Relaxed crystal structures

HfMo2O8 (P-31c), relaxed in r2SCAN+D4:
{"group": "P-31c", "cell": {"a": 10.094, "c": 11.664}, "sites": [["Hf", "2b", 0, 0, 0], ["Hf", "4f", "1/3", "2/3", 0.0251], ["Mo", "12i", 0.0143, 0.3417, 0.6502], ["O", "12i", 0.0029, 0.1685, 0.102], ["O", "12i", 0.0444, 0.3603, 0.7944], ["O", "12i", 0.1642, 0.497, 0.1241], ["O", "12i", 0.1631, 0.5008, 0.5751]]}

AsO2 (Pnma), relaxed in r2SCAN+D4:
{"group": "Pnma", "cell": {"a": 8.513, "b": 5.24, "c": 7.275}, "sites": [["As", "4c", 0.0734, 0.25, 0.1729], ["As", "4c", 0.2657, 0.25, 0.8045], ["O", "4c", 0.2488, 0.25, 0.0545], ["O", "4c", 0.4086, 0.25, 0.4416], ["O", "8d", 0.0866, 0.5044, 0.3202]]}

Ta2Mo2O11 (R-3m), relaxed in r2SCAN+D4:
{"group": "R-3m", "cell": {"a": 5.639, "c": 25.235}, "sites": [["Ta", "6c", 0, 0, 0.1274], ["Mo", "6c", 0, 0, 0.3854], ["O", "6c", 0, 0, 0.3181], ["O", "9d", 0.5, 0, 0.5], ["O", "18h", 0.1616, 0.8384, 0.0763]]}

Bi2O2(TeO3) (Aem2), relaxed in r2SCAN+D4:
{"group": "Aem2", "cell": {"a": 11.587, "b": 16.483, "c": 5.509}, "sites": [["Bi", "4c", 0.1213, 0.25, 0], ["Bi", "4c", 0.3753, 0.25, 0.4805], ["Bi", "8d", 0.1081, 0.085, 0.465], ["Te", "8d", 0.3679, 0.0804, 0.9604], ["O", "4a", 0, 0, 0.2659], ["O", "4c", 0.2093, 0.25, 0.3469], ["O", "8d", 0.0196, 0.1602, 0.1844], ["O", "8d", 0.2358, 0.0454, 0.1226], ["O", "8d", 0.2957, 0.159, 0.7669], ["O", "8d", 0.4326, 0.1462, 0.2039]]}

USb2O6 (C2/m), relaxed in r2SCAN+D4:
{"group": "C2/m", "cell": {"a": 13.576, "b": 3.98, "c": 5.106, "beta": 104.04}, "sites": [["U", "2a", 0, 0, 0], ["Sb", "4i", 0.3085, 0, 0.2612], ["O", "4i", 0.0835, 0, 0.3361], ["O", "4i", 0.1967, 0, 0.904], ["O", "4i", 0.4317, 0, 0.1258]]}

Sb2Si3O9 (P63/m), relaxed in r2SCAN+D4:
{"group": "P6_3/m", "cell": {"a": 6.89, "c": 9.179}, "sites": [["Sb", "4f", "1/3", "2/3", 0.0171], ["Si", "6h", 0.2795, 0.0753, 0.25], ["O", "6h", 0.0657, 0.8196, 0.25], ["O", "12i", 0.1003, 0.6791, 0.6045]]}
